Relaxed structures: amorphous Si71Zr23P6 oxide

A learned potential made each cell by melting and quenching, and DFT then relaxed it at 0 K.

A cell of the glass, with its volume free (O69P2Si24Zr8), relaxed in r2SCAN+rVV10:
103
Lattice="11.2624 0 0 0 11.2624 0 0 0 11.2624" pbc="T T T"
Si 0.148 6.626 0.242
O 3.337 9.679 0.244
O 1.68 3.464 0.314
O 8.083 5.832 0.301
O 4.349 5.973 0.257
O 0.991 11.024 0.45
Si 3.214 2.89 0.492
O 8.07 11.084 0.573
O 10.849 5.232 0.78
O 0.306 1.809 1.609
O 0.527 7.54 1.592
Si 4.653 6.602 1.674
Si 7.596 5.878 1.82
O 6.214 6.721 1.92
Si 3.596 9.657 1.85
O 3.734 3.182 2.015
Zr 0.215 3.814 2.017
Si 8.226 0.176 2.15
O 3.973 8.037 2.075
O 7.849 1.75 2.218
O 7.316 4.378 2.376
O 4.822 10.539 2.418
O 9.745 11.09 2.521
O 2.28 10.106 2.615
Zr 0.44 11.095 2.605
O 8.638 6.744 2.695
O 9.75 3.533 2.866
O 3.975 5.698 2.874
Si 8.19 3.126 2.951
P 0.595 7.712 3.14
Si 3.288 4.223 3.191
O 1.693 4.384 3.183
O 7.252 10.638 3.192
O 0.019 9.069 3.482
O 10.99 6.532 3.709
O 1.986 7.489 3.67
Si 5.787 10.225 3.703
Si 9.371 6.647 4.125
O 5.516 8.671 4.08
O 0.652 0.874 4.271
O 7.838 2.909 4.521
Zr 3.938 7.546 4.462
O 3.753 3.84 4.693
O 8.815 5.339 4.851
O 9.292 7.935 5.039
O 5.238 6.294 5.193
O 5.329 10.903 5.155
Si 8.244 4.023 5.601
Si 0.163 0.472 5.75
O 9.961 11.034 5.81
O 2.475 5.873 5.878
Si 3.317 4.457 6.139
O 3.68 8.896 6.068
O 0.883 7.898 6.273
Zr 10.22 9.12 6.334
O 1.053 10.48 6.309
O 6.938 4.465 6.4
O 11.059 5.373 6.361
Si 5.87 5.64 6.526
Si 4.822 10.077 6.469
Si 1.061 6.341 6.627
O 9.34 3.486 6.65
O 0.404 1.682 6.78
O 2.329 3.445 6.885
O 4.577 4.803 7.076
O 6.632 6.83 7.335
O 5.993 9.405 7.345
O 8.565 8.828 7.383
Si 10.229 4.527 7.524
O 3.835 10.89 7.51
Zr 2.123 9.395 7.575
Si 1.185 2.695 7.734
Si 7.112 8.343 7.853
O 1.183 6.134 8.224
O 11.203 9.001 8.291
O 5.622 1.619 8.404
O 0.049 3.653 8.386
O 9.29 5.428 8.456
O 2.803 7.999 8.861
O 1.927 1.991 8.995
O 3.432 5.448 9.238
O 7.699 0.325 9.323
Zr 3.863 0.928 9.252
Si 2.275 6.546 9.331
O 7.253 7.982 9.434
O 2.224 10.676 9.377
O 6.058 5.192 9.591
P 6.546 1.378 9.668
Zr 7.823 6.085 9.666
Si 10.7 8.779 9.813
O 9.571 9.848 10.148
Si 4.617 5.009 10.22
O 7.14 2.558 10.302
O 10.114 1.112 10.411
Si 8.885 0.025 10.45
O 5.439 0.579 10.485
O 10.293 7.307 10.46
O 0.846 8.858 10.634
O 4.28 3.475 10.674
O 1.574 6.406 10.776
Si 1.919 10.016 10.83
Zr 0.74 1.607 10.892
O 2.998 1.357 11.238

A cell of the glass, with its volume free (O65P2Si23Zr7), relaxed in r2SCAN+rVV10:
97
Lattice="11.2757 0 0 0 11.2757 0 0 0 11.2757" pbc="T T T"
Si 1.029 6.27 0.043
Zr 4.578 1.408 0.067
O 5.173 10.848 0.341
O 6.347 2.184 0.433
O 1.803 10.301 0.395
O 8.027 7.898 0.687
O 8.938 2.513 0.81
O 11.262 5.314 0.848
O 4.032 4.788 1.03
O 4.224 8.442 0.984
O 1.71 7.286 1.091
Si 5.108 9.712 1.457
O 3.274 1.583 1.56
Zr 2.451 9.023 1.706
Si 7.901 8.681 2.076
O 6.508 9.46 2.16
O 1.809 3.946 2.261
Si 0.309 4.599 2.276
O 9.064 9.772 2.279
Si 9.233 2.514 2.403
Si 3.314 4.569 2.468
O 10.441 3.561 2.676
O 4.088 10.205 2.664
O 9.809 1.037 2.808
O 7.9 2.84 3.246
O 3.042 6.034 3.208
Zr 3.484 0.805 3.301
O 4.269 3.594 3.342
O 6.595 5.253 3.343
O 7.917 7.642 3.298
O 0.396 5.761 3.43
O 1.312 8.28 3.437
O 1.786 10.724 3.371
Si 9.366 10.893 3.405
O 5.592 1.145 3.581
Si 1.677 6.653 3.833
Zr 6.161 3.427 4.066
Si 7.381 6.394 4.122
Si 0.862 9.755 4.245
O 10.601 10.239 4.246
O 8.015 11.127 4.301
Si 6.619 0.555 4.711
O 8.685 5.77 4.858
O 2.943 1.584 5.052
O 1.924 6.785 5.424
O 6.382 6.954 5.356
O 10.742 7.431 5.495
O 5.775 10.665 5.545
O 6.801 1.91 5.623
O 1.24 9.345 5.768
O 5.792 4.599 5.859
Si 9.763 6.242 5.952
Si 0.906 7.8 6.175
O 10.518 4.88 6.424
P 5.711 6.009 6.404
Si 2.771 1.299 6.616
O 4.408 6.56 6.91
O 3.892 0.105 6.975
O 1.267 0.859 6.978
O 9.366 2.363 7.015
P 5.279 10.691 7.039
O 8.998 6.881 7.24
O 3.171 2.597 7.526
Si 9.952 3.812 7.509
O 5.101 9.303 7.558
O 6.558 6.156 7.75
O 0.876 7.559 7.725
O 6.355 0.224 7.78
Zr 7.367 2.029 7.77
O 5.711 3.045 8.138
O 8.562 4.476 8.124
Zr 11.161 1.371 8.318
Si 8.118 6.026 8.275
O 11.107 3.365 8.529
Si 4.276 2.588 8.711
O 9.593 0.189 8.822
Zr 4.697 7.579 8.846
Si 1.264 8.142 9.172
O 0.831 9.692 9.272
O 4.311 1.126 9.4
O 2.864 8.061 9.362
O 7.964 2.297 9.612
O 8.199 6.593 9.751
O 8.611 9.219 9.772
O 4.615 5.9 9.897
O 0.882 0.925 9.964
O 6.177 8.247 9.993
O 3.87 3.417 10.091
O 0.376 7.214 10.177
Si 9.174 10.674 10.184
Si 7.716 8.023 10.381
O 2.112 5.307 10.594
Si 0.718 10.705 10.554
Si 3.673 4.925 10.727
O 8.073 0.203 11.074
Si 7.818 1.823 11.141
O 10.492 10.513 11.136

A cell of the glass, with its volume free (O67P2Si23Zr8), relaxed in r2SCAN+rVV10:
100
Lattice="11.1123 0 0 0 11.1123 0 0 0 11.1123" pbc="T T T"
Si 10.719 7.778 0.048
O 4.74 10.361 0.039
O 9.261 0.075 0.072
O 2.862 2.45 0.074
O 6.974 9.28 0.528
O 7.788 2.131 0.784
O 10.301 6.383 0.757
O 1.804 10.409 0.785
O 10.85 3.854 1.071
O 10.746 8.953 1.171
Si 0.102 2.288 1.294
Si 8.689 0.895 1.376
Si 4.339 5.097 1.434
Si 2.986 2.419 1.729
O 5.913 5.21 1.681
Si 11.008 5.314 1.728
O 1.451 5.71 1.826
Si 0.988 9.539 1.87
O 3.806 6.529 1.985
O 9.991 1.578 2.075
O 1.45 2.211 2.199
O 3.635 3.836 2.204
O 3.913 1.214 2.256
O 1.913 8.297 2.339
O 7.865 11.054 2.345
Zr 6.882 9.318 2.527
Si 2.352 6.78 2.641
O 7.939 4.704 2.999
Si 6.674 5.736 3.019
O 7.131 7.3 2.979
O 5.163 10.111 3.134
O 10.444 5.457 3.242
O 0.64 10.383 3.206
Si 4.331 0.324 3.548
Si 9.178 4.798 4.019
O 2.275 6.55 4.237
O 2.948 11.074 4.302
O 5.742 5.569 4.357
O 5.222 1.258 4.541
O 9.753 3.343 4.454
O 7.88 9.344 4.488
O 9.117 0.645 4.6
Si 1.458 10.561 4.602
O 10.308 7.754 4.939
Si 9.043 2.135 5.217
O 8.625 5.69 5.243
O 7.46 2.525 5.309
Si 8.37 10.583 5.419
Zr 0.904 7.216 5.54
O 1.542 9.161 5.452
O 0.647 0.289 5.731
Si 6.274 1.501 5.733
Zr 8.413 7.607 5.653
O 7.028 0.099 6.14
Zr 5.116 5.804 6.217
O 3.885 4.197 6.335
O 6.243 7.708 6.373
O 9.342 9.86 6.498
O 0.422 5.467 6.612
O 9.723 1.912 6.682
O 4.184 10.492 6.851
O 3.058 1.689 6.951
O 5.55 2.172 7.015
Zr 0.166 10.097 7.178
Si 4.139 2.941 7.274
O 3.816 7.103 7.328
O 8.865 7.367 7.549
O 6.254 5.016 7.629
O 0.888 8.083 7.596
Zr 5.066 8.772 7.609
P 3.333 0.353 7.681
O 8.702 4.016 7.764
Si 9.735 2.814 7.997
P 0.435 5.021 8.06
O 2.029 10.793 8.118
O 0.122 3.513 8.163
Si 7.417 4.526 8.627
O 1.786 5.295 8.702
O 3.97 3.336 8.828
O 10.501 5.783 8.904
Zr 2.205 7.337 8.855
O 4.02 0.651 9.014
Si 9.152 6.772 8.99
O 10.781 10.772 9.019
O 6.201 9.322 9.088
O 9.459 1.91 9.279
O 3.505 8.815 9.27
O 7.059 3.257 9.54
O 7.946 5.81 9.495
O 9.572 7.946 10.019
O 6.763 0.55 10.117
Si 10.251 0.727 10.092
Si 4.047 3.289 10.42
Zr 3.024 10.475 10.353
O 1.088 7.73 10.46
Si 6.245 10.153 10.498
Si 6.777 2.095 10.638
O 0.275 1.542 10.955
O 4.04 4.847 10.951
O 5.297 2.527 11.099

A cell of the glass, with its volume free (O67P2Si24Zr7), relaxed in r2SCAN+rVV10:
100
Lattice="11.7918 0 0 0 11.7918 0 0 0 11.7918" pbc="T T T"
O 2.933 2.43 0.003
O 9.112 4.474 0.07
Si 2.433 0.9 0.233
O 4.797 6.617 0.267
O 6.286 8.864 0.417
O 7.467 6.55 0.562
O 3.738 0.089 0.746
O 2.162 6.309 0.671
O 11.211 6.263 0.734
O 1.317 0.734 1.372
Si 0.81 6.338 1.579
O 2.766 9.705 1.847
Zr 8.545 5.504 1.936
Si 6.464 9.323 1.959
Si 3.843 10.896 2.005
O 10.681 0.159 2.239
O 5.361 10.467 2.226
O 0.928 7.771 2.321
O 7.891 9.974 2.3
O 7.088 4.247 2.361
Si 0.276 0.926 2.6
O 0.851 5.077 2.598
O 10.068 4.415 2.668
O 0.113 2.515 2.783
O 6.07 8.035 2.876
Si 2.197 8.577 2.887
Si 11.535 4.024 3.182
O 3.444 7.604 3.191
Zr 9.478 10.723 3.206
O 8.753 6.906 3.37
O 3.545 11.661 3.443
O 4.383 2.464 3.646
Zr 5.755 3.988 3.706
Si 4.917 7.365 3.787
O 10.307 9.056 3.765
O 5.063 5.773 3.902
O 0.832 0.266 3.974
O 1.744 9.305 4.232
Si 4.244 1.041 4.335
Si 9.694 7.699 4.415
O 11.594 4.137 4.811
O 10.899 6.714 4.899
O 9.021 11.689 4.85
O 5.685 0.661 4.989
O 6.906 3.884 5.273
O 5.077 8.013 5.26
Zr 1.778 10.913 5.268
O 3.17 0.851 5.615
Si 10.886 5.29 5.678
O 8.907 8.194 5.778
O 8.965 2.35 5.862
O 9.312 4.931 5.963
Si 8.249 3.748 6.131
Si 8.931 0.772 6.201
Si 4.812 9.052 6.437
O 5.87 10.256 6.363
Si 6.027 0.065 6.48
O 0.297 10.639 6.458
O 3.272 9.496 6.588
O 7.51 0.45 6.928
O 3.559 2.919 7.091
O 11.696 5.467 7.062
O 10.156 0.506 7.206
Si 3.481 1.329 7.197
Si 9.166 8.436 7.359
O 4.937 0.675 7.522
Si 11.014 10.986 7.61
O 7.671 3.783 7.695
O 3.055 6.171 7.749
O 9.939 9.791 7.733
O 6.784 6.106 7.907
O 0.778 7.893 7.907
O 5.095 8.234 7.872
O 2.309 0.587 8.007
O 9.984 7.198 8.004
Si 11.529 6.688 8.126
O 7.71 8.526 8.082
Zr 3.424 4.426 8.402
Zr 2.668 8.17 8.386
Si 6.474 7.627 8.526
P 6.849 4.713 8.583
O 5.456 4.226 8.831
O 0.071 11.297 8.95
O 2.389 9.998 9.175
Si 1.677 11.422 9.208
O 2.058 3.269 9.337
O 11.76 6.069 9.596
O 9.863 3.7 9.773
O 7.637 4.859 9.905
O 6.278 7.417 10.078
O 3.077 7.457 10.215
O 1.878 0.366 10.622
P 8.577 3.676 10.619
O 3.299 4.862 10.711
O 7.79 2.477 10.819
Si 2.23 3.573 10.905
Zr 11.073 4.938 10.998
Si 3.339 6.401 11.381
O 0.818 3.91 11.592
Si 6.237 7.32 11.705

A cell of the glass, with its volume free (O67P2Si23Zr8), relaxed in r2SCAN+rVV10:
100
Lattice="11.1801 0 0 0 11.1801 0 0 0 11.1801" pbc="T T T"
O 8.775 9.96 0.372
Si 7.062 5.099 0.497
O 3.887 9.408 0.474
O 0.743 10.148 0.784
Si 8.707 0.301 0.912
O 10.212 0.983 0.871
Zr 0.162 8.193 0.968
O 9.583 7.016 1.069
O 8.387 4.71 1.314
O 7.057 8.199 1.439
Si 0.371 0.348 1.517
O 1.924 4.799 1.489
O 5.85 5.46 1.502
O 1.526 1.431 1.961
O 3.933 7.247 1.957
Si 3.807 8.869 1.967
Si 9.36 5.745 2.115
O 0.995 7.078 2.394
O 8.278 0.329 2.52
O 10.713 4.968 2.555
Si 4.976 6.199 2.597
Si 1.072 5.499 2.683
O 2.492 9.381 2.738
O 5.086 9.479 2.74
Si 6.462 8.637 2.83
O 10.332 8.853 2.789
O 11.137 11.161 3.089
O 8.612 6.224 3.448
O 4.313 5.121 3.525
Si 1.895 1.711 3.553
O 5.973 7.172 3.568
O 3.041 2.827 3.716
P 10.718 9.867 3.801
O 7.355 9.452 3.855
Si 8.127 10.855 3.991
O 1.77 5.1 4.114
O 2.436 0.338 4.264
Si 2.304 9.91 4.261
O 0.594 2.266 4.384
Si 3.19 4.318 4.371
O 0.745 9.487 4.701
O 9.544 10.303 4.674
Zr 7.384 6.257 4.978
O 7.594 0.731 5.102
O 6.838 4.327 5.156
O 3.341 9.136 5.205
O 5.561 10.557 5.701
Si 11.134 2.295 5.853
O 9.839 3.278 5.942
O 3.796 4.28 5.867
O 8.275 7.874 5.886
Si 6.395 0.682 6.202
O 10.724 0.801 6.342
O 5.379 1.963 6.313
Si 4.349 9.694 6.364
O 8.823 5.644 6.615
Zr 5.636 4.093 6.666
O 6.087 6.201 6.668
O 1.032 2.822 6.967
Si 9.11 4.122 7.104
Si 8.888 7.228 7.204
O 5.012 8.527 7.237
O 3.485 10.773 7.203
O 10.422 7.426 7.641
O 7.766 3.497 7.737
O 6.686 0.559 7.831
Si 10.507 0.329 7.889
O 10.396 9.927 8.046
Zr 4.46 0.94 8.265
O 10.251 4.432 8.268
Si 1.407 2.224 8.42
Zr 5.854 7.158 8.412
O 9.226 1.068 8.483
O 7.924 7.53 8.488
O 0.664 0.823 8.691
O 2.961 2.19 8.665
O 1.374 8.527 8.74
Si 10.93 8.554 8.693
O 5.3 5.129 8.755
O 5.554 2.608 8.995
O 2.415 5.977 9.004
Zr 7.694 1.962 9.31
Si 2.343 7.494 9.517
O 3.885 8.079 9.514
O 0.787 3.255 9.617
P 10.51 3.997 9.728
O 4.638 10.834 9.726
Si 5.177 3.942 9.867
O 6.201 8.726 10.065
O 9.37 3.157 10.176
O 10.306 8.27 10.165
Si 4.708 9.337 10.27
O 10.973 5.133 10.594
O 7.269 6.285 10.617
O 3.795 4.046 10.654
Zr 1.991 4.94 10.721
O 6.524 3.822 10.812
Zr 8.153 8.144 10.9
O 1.749 7.228 11.03
O 7.709 1.113 11.109

A cell of the glass, with its volume free (O69P2Si24Zr8), relaxed in r2SCAN+rVV10:
103
Lattice="11.6202 0 0 0 11.6202 0 0 0 11.6202" pbc="T T T"
O 5.93 11.075 0.044
Si 8.082 6.49 0.208
O 8.415 4.918 0.422
Si 4.469 11.317 0.719
O 9.72 2.65 0.99
O 4.141 3.723 1.018
Si 0.53 8.206 1.135
P 3.334 8.757 1.164
O 1.829 9.216 1.323
Si 9.452 4.18 1.423
O 1.192 6.802 1.506
O 10.872 4.886 1.607
O 8.434 7.268 1.571
O 4.114 10.019 1.649
O 4.482 0.897 1.788
Zr 8.897 1.181 2.009
O 10.981 8.67 2.109
O 6.973 1.547 2.231
O 9.85 11.085 2.154
O 3.654 7.743 2.299
Si 4.18 4.175 2.573
Zr 0.894 5.263 2.63
O 5.031 5.562 2.771
O 6.272 7.983 2.813
Si 5.515 1.506 2.911
O 8.756 4.168 2.923
O 2.651 4.384 3.045
Si 7.882 7.787 2.988
Si 10.189 9.764 3.008
Si 4.931 7.133 3.143
O 4.955 2.974 3.345
O 8.733 9.104 3.408
O 9.494 1.849 3.847
O 8.099 6.684 4.148
Si 9.488 3.412 4.155
O 5.663 0.608 4.258
O 0.583 6.219 4.341
O 11.166 10.085 4.256
O 10.998 4.014 4.389
O 4.606 7.336 4.691
Si 11.566 5.205 5.438
O 8.629 3.826 5.535
O 2.471 8.672 5.526
Zr 1.065 10.072 5.549
Zr 6.579 0.305 5.989
Zr 8.398 6.182 5.974
Si 3.716 7.739 5.975
O 1.926 0.178 6.142
O 1.08 4.517 6.338
O 10.336 5.835 6.251
O 7.429 10.143 6.348
O 8.162 1.397 6.387
O 3.308 6.363 6.717
O 6.676 5.587 6.792
Si 8.618 2.839 6.89
O 8.284 7.908 6.919
O 4.687 8.62 6.954
O 0.151 9.828 7.165
O 5.36 0.834 7.339
O 2.705 2.475 7.397
Zr 2.707 4.631 7.413
Si 1.914 1.06 7.478
O 10.123 2.949 7.485
P 7.989 9.288 7.498
O 4.867 3.848 7.76
O 7.522 3.42 7.924
Si 6.339 4.551 7.958
O 0.398 1.175 8.053
O 9.217 9.842 8.136
Si 5.178 8.769 8.48
O 6.79 9.125 8.498
O 2.892 0.428 8.703
Zr 4.489 2.003 8.737
Si 10.958 2.231 8.689
O 10.901 7.648 8.893
O 1.804 5.183 9.041
Zr 11.269 9.581 9.042
O 4.331 9.957 9.175
O 5.047 7.385 9.257
O 6.377 5.166 9.445
O 9.819 1.468 9.517
O 7.678 11.459 9.464
O 0.165 3.217 9.648
O 1.581 9.983 9.631
Si 2.994 10.702 9.721
O 3.515 3.085 10.11
Si 9.14 0.172 10.173
O 5.849 1.606 10.174
Si 0.843 4.584 10.192
Si 5.498 6.247 10.293
Si 10.666 7.037 10.352
O 10.243 10.686 10.425
O 11.237 5.558 10.543
Si 6.79 0.436 10.712
O 9.087 7.066 10.697
O 4.166 5.551 10.851
O 3.366 11.416 11.151
Si 3.426 4.176 11.274
O 11.518 8.137 11.254
O 6.531 6.748 11.441
O 3.652 8.327 11.425
O 8.255 0.684 11.536
O 1.798 4.399 11.522
